Cubic Mg3Sb2As4 from first principles

Mg3Sb2As4 was derived from Mg3Sb2P4 (P-43m; itself a randomly generated crystal) by replacing P by As.

r2SCAN: meta-GGA DFT (VASP), gave the structure
PBEsol: plane-wave DFT (Quantum ESPRESSO), relaxed for itself
PET-OMAD-S: machine-learned potential, relaxed for itself
rVV10: plane-wave DFT (VASP), relaxed for itself

Computing times, on virtual CPUs of a shared Intel Xeon server
Method | k-points | One run
r2SCAN (VASP) | 6×6×6 | not given
r2SCAN (GPAW) | 6×6×6 | 3.3 min on 4 CPUs
PBEsol (Quantum ESPRESSO) | 6×6×6 | not given
rVV10 (VASP) | 6×6×6 | not given
r2SCAN+SOC (VASP) | 6×6×6 | not given
PET-OMAD-S | n/a | under 1 s on 1 CPU
One run is the wall time to compute the 9-atom cell from scratch, at fixed geometry with those k-points, plus any analysis of its bands, orbitals and charges, which differs between methods.

The density of states is a broadened average over interpolated bands, and can be 20% or more from the value at the Fermi level itself. The k-mesh alone can make changes of about 3% in the density of states, so its trend here is hardly resolved.

The crystal is cubic (P-43m). Its primitive cell in fractional coordinates:
a, b, c = 6.316, 6.316, 6.316 Å; α, β, γ = 90°, 90°, 90°
Mg 0 0.5 0
Mg 0.5 0 0
Mg 0 0 0.5
As 0.7511 0.7511 0.2489
As 0.2489 0.2489 0.2489
As 0.7511 0.2489 0.7511
As 0.2489 0.7511 0.7511
Sb 0 0 0
Sb 0.5 0.5 0.5

Property | r2SCAN | PBEsol | PET-OMAD-S | rVV10
Formation energy (eV/atom) | −0.206 | −0.100 | −0.098 | −0.113
Volume per atom (Å³) | 28.00 | 27.81 | 27.64 | 29.35
Density of states within 0.4 eV of E_F (states/eV per atom) | 0.24 | 0.26 | n/a | 0.27

It has no band gap in r2SCAN, and the states at the Fermi level are mainly As p and Sb p.

At 0 K, PET-OMAD-S finds almost no stiffness against one strain.